Relaxed surfaces of SmCuIn2 (Cmcm)

Miller indices refer to the conventional cell with roughly a = 4.4 Å, b = 10.8 Å, c = 7.5 Å. A slab's termination, or an adsorbate's site, needn't be the most stable one. Unless it was free, the lattice is the bulk crystal's, which may come from another functional.

A (010) slab (6 Cu, 12 In and 6 Sm atoms), relaxed in r2SCAN:
24
Lattice="4.4504 0 0 0 7.2608 0 0 0 30.1864" pbc="T T F"
Sm 0 1.815 7.991
In 2.225 4.012 8.435
In 2.225 6.879 8.435
Cu 0 5.446 9.275
Cu 2.225 1.815 10.224
In 0 0.331 10.915
In 0 3.299 10.915
Sm 2.225 5.446 11.612
Sm 2.225 1.815 13.188
In 0 3.992 13.891
In 0 6.899 13.891
Cu 2.225 5.446 14.678
Cu 0 1.815 15.508
In 2.225 0.362 16.296
In 2.225 3.268 16.296
Sm 0 5.446 16.999
Sm 0 1.815 18.575
In 2.225 3.961 19.272
In 2.225 6.93 19.272
Cu 0 5.446 19.963
Cu 2.225 1.815 20.911
In 0 0.381 21.751
In 0 3.249 21.751
Sm 2.225 5.446 22.196

A (010) slab (6 Cu, 12 In and 6 Sm atoms), relaxed in r2SCAN:
24
Lattice="4.4504 0 0 0 7.2608 0 0 0 30.8817" pbc="T T F"
Cu 0 1.815 8.216
In 2.225 0.337 8.479
In 2.225 3.293 8.479
Sm 0 5.446 9.153
Sm 0 1.815 10.922
In 2.225 4.007 11.508
In 2.225 6.884 11.508
Cu 0 5.446 12.31
Cu 2.225 1.815 13.206
In 0 0.35 13.958
In 0 3.281 13.958
Sm 2.225 5.446 14.63
Sm 2.225 1.815 16.251
In 0 3.98 16.924
In 0 6.911 16.924
Cu 2.225 5.446 17.676
Cu 0 1.815 18.572
In 2.225 0.377 19.374
In 2.225 3.253 19.374
Sm 0 5.446 19.959
Sm 0 1.815 21.728
In 2.225 3.968 22.403
In 2.225 6.923 22.403
Cu 0 5.446 22.665

A (021) slab (6 Cu, 12 In and 6 Sm atoms), relaxed in r2SCAN:
24
Lattice="4.4504 0 0 2.2252 9.0685 0 0 0 27.5946" pbc="T T F"
Sm 4.452 1.593 7.912
In 4.452 8.387 8.257
In 2.226 4.099 8.514
Cu 2.226 6.909 8.797
In 4.452 5.892 9.933
Cu 4.452 3.208 10.329
In 2.227 1.645 10.406
Sm 2.228 8.507 11.141
Sm 2.225 4.611 12.007
In 4.45 2.422 12.863
In 4.451 7.135 12.995
Cu 2.224 0.783 13.063
Cu 2.226 6.424 14.531
In 4.45 0.072 14.599
In 4.451 4.785 14.732
Sm 2.225 2.596 15.588
Sm 4.448 7.769 16.454
In 2.223 5.561 17.188
Cu 4.449 3.999 17.266
In 4.449 1.315 17.662
Cu 2.224 0.298 18.798
In 2.225 3.107 19.081
In 2.224 7.888 19.338
Sm 4.449 5.614 19.682

A (132) slab (10 Cu, 20 In and 10 Sm atoms), relaxed in r2SCAN:
40
Lattice="8.6071 0 0 -1.7037 9.1808 0 0 0 25.6039" pbc="T T F"
Sm 3.991 1.202 8.045
In 0.788 2.514 8.156
In 6.25 3.516 8.192
In 1.309 7.315 8.159
Cu 7.156 1.076 8.379
In 4.3 7.842 8.549
Cu -0.095 5.061 8.813
Sm 3.013 4.726 8.917
Sm -1.158 8.644 9.705
In 6.059 5.776 9.973
Cu 1.955 8.645 10.49
In 5.88 0.955 10.689
In 2.503 1.852 10.752
Cu 4.849 3.435 10.879
In 0.871 6.185 11.049
Sm -0.536 3.269 11.165
Sm 4.002 7.098 12.058
Cu 7.146 6.722 12.321
In 2.681 4.196 12.426
In 7.938 0.132 12.724
In 0.625 8.499 12.88
In 5.881 4.435 13.178
Cu 1.417 1.909 13.283
Sm 4.561 1.533 13.546
Sm 0.491 5.362 14.439
In 7.692 2.446 14.555
Cu 3.714 5.196 14.725
In 6.06 6.778 14.851
In 2.683 7.675 14.914
Cu 4.904 9.167 15.114
In 2.504 2.854 15.631
Sm -0.59 9.168 15.899
Sm 5.55 3.905 16.687
Cu 0.051 3.57 16.791
In 4.263 0.789 17.055
Cu 1.407 7.555 17.225
In 7.254 1.316 17.445
In 2.313 5.115 17.412
In -0.832 6.117 17.448
Sm 4.572 7.429 17.559

A (112) slab (8 Cu, 16 In and 8 Sm atoms), relaxed in r2SCAN:
32
Lattice="5.8711 0 0 -2.4977 10.9801 0 0 0 24.9212" pbc="T T F"
In 2.659 1.893 7.627
In -1.406 7.991 8.086
Sm 4.261 4.682 8.177
Cu -1.14 10.661 8.206
In 1.473 6.441 8.318
Sm 1.646 9.753 8.512
In -0.307 1.607 8.877
Cu 1.307 3.865 8.997
Cu 2.86 7.481 10.506
In -1.441 9.697 10.605
Sm 2.602 1.559 10.879
In 2.8 4.787 11.003
Sm -0.129 6.629 11.145
In -0.321 3.416 11.167
Cu 5.476 0.722 11.703
In 1.41 9.399 11.732
Cu 1.206 4.413 13.218
In 2.774 6.717 13.189
In 1.132 1.72 13.754
Sm -1.558 9.487 13.776
In 3.882 0.349 13.918
Sm 4.08 3.577 14.042
In -0.246 6.419 14.317
Cu 1.324 8.635 14.415
Cu 5.375 1.271 15.924
In 1.118 3.529 16.044
Sm 2.538 6.363 16.409
In 2.712 9.675 16.604
Sm 2.421 0.453 16.744
Cu -0.547 5.455 16.715
In -0.28 8.125 16.835
In 4.023 3.243 17.294

A (130) slab (8 Cu, 16 In and 8 Sm atoms), relaxed in r2SCAN:
32
Lattice="7.2608 0 0 0 8.6071 0 0 0 25.9731" pbc="T T F"
Cu 1.815 3.728 8.157
Sm 1.815 0.273 8.288
In 0.283 5.927 8.497
In 3.347 5.927 8.497
In 4.025 2.581 8.862
In 6.866 2.581 8.862
Sm 5.446 8.188 9.357
Cu 5.446 4.818 9.854
Cu 1.815 7.178 10.644
Sm 1.815 3.958 10.96
In 0.359 0.802 11.37
In 3.272 0.802 11.37
In 3.98 6.154 11.801
In 6.911 6.154 11.801
Sm 5.446 2.968 12.144
Cu 5.446 8.341 12.599
Cu 1.815 2.058 13.374
Sm 1.815 7.431 13.829
In 0.35 4.245 14.172
In 3.281 4.245 14.172
In 3.989 0.99 14.603
In 6.902 0.99 14.603
Sm 5.446 6.441 15.013
Cu 5.446 3.221 15.329
Cu 1.815 5.581 16.119
Sm 1.815 2.212 16.616
In 0.395 7.818 17.111
In 3.236 7.818 17.111
In 3.914 4.472 17.476
In 6.977 4.472 17.476
Sm 5.446 1.519 17.685
Cu 5.446 6.672 17.816
